Relaxed surfaces of CaWO4 (I41/a)

Miller indices refer to the conventional cell with roughly a = 5.2 Å, c = 11.4 Å. A slab's termination, or an adsorbate's site, needn't be the most stable one. Unless it was free, the lattice is the bulk crystal's, which may come from another functional.

A (001) slab (4 Ca, 16 O and 4 W atoms), relaxed in RPBE:
24
Lattice="5.3873 0 0 0 5.3873 0 0 0 25.8255" pbc="T T F"
O 0.892 0.164 7.513
O 4.496 2.529 7.513
W 0 1.347 8.499
Ca 2.694 4.04 8.639
O 4.085 0.452 9.438
O 1.302 2.241 9.438
O 4.072 3.214 10.471
O 1.315 4.867 10.471
Ca 2.694 1.347 11.405
W 0 4.04 11.41
O 0.772 2.754 12.403
O 4.615 5.327 12.403
O 3.466 2.754 13.423
O 1.922 5.327 13.423
Ca 0 1.347 14.42
W 2.694 4.04 14.415
O 1.378 3.214 15.354
O 4.009 4.867 15.354
O 1.391 0.452 16.387
O 3.996 2.241 16.387
Ca 0 4.04 17.187
W 2.694 1.347 17.327
O 3.585 0.164 18.313
O 1.802 2.529 18.313

A (001) slab with H added as an adsorbate (4 Ca, 1 H, 16 O and 4 W atoms, net moment 1 μB), relaxed in RPBE with the first 16 atoms held:
25
Lattice="5.3873 0 0 0 5.3873 0 0 0 25.8255" pbc="T T F"
O 0.892 0.164 6.263
O 4.496 2.529 6.263
W 0 1.347 7.249
Ca 2.694 4.04 7.389
O 4.085 0.452 8.188
O 1.302 2.241 8.188
O 4.072 3.214 9.221
O 1.315 4.867 9.221
Ca 2.694 1.347 10.155
W 0 4.04 10.16
O 0.772 2.754 11.153
O 4.615 5.327 11.153
O 3.466 2.754 12.173
O 1.922 5.327 12.173
Ca 0 1.347 13.17
W 2.694 4.04 13.165
O 1.379 3.236 14.106
O 4.01 4.861 14.093
O 4.049 2.199 15.333
O 1.33 0.508 15.472
Ca 5.383 4.058 15.94
W 2.818 1.248 16.27
O 1.649 2.695 17.111
O 3.682 5.275 17.057
H 2.106 3.09 17.871

A (001) slab with H added as an adsorbate (4 Ca, 1 H, 16 O and 4 W atoms, net moment 1 μB), relaxed in RPBE with the first 16 atoms held:
25
Lattice="5.3873 0 0 0 5.3873 0 0 0 25.8255" pbc="T T F"
O 0.892 0.164 6.263
O 4.496 2.529 6.263
W 0 1.347 7.249
Ca 2.694 4.04 7.389
O 4.085 0.452 8.188
O 1.302 2.241 8.188
O 4.072 3.214 9.221
O 1.315 4.867 9.221
Ca 2.694 1.347 10.155
W 0 4.04 10.16
O 0.772 2.754 11.153
O 4.615 5.327 11.153
O 3.466 2.754 12.173
O 1.922 5.327 12.173
Ca 0 1.347 13.17
W 2.694 4.04 13.165
O 3.971 4.857 14.133
O 1.422 3.234 14.159
O 4.271 2.169 15.41
O 1.111 0.503 15.547
H 0.397 1.118 15.84
Ca 0.083 3.918 16.236
W 2.868 1.324 16.256
O 1.815 2.553 17.083
O 3.604 5.321 17.1
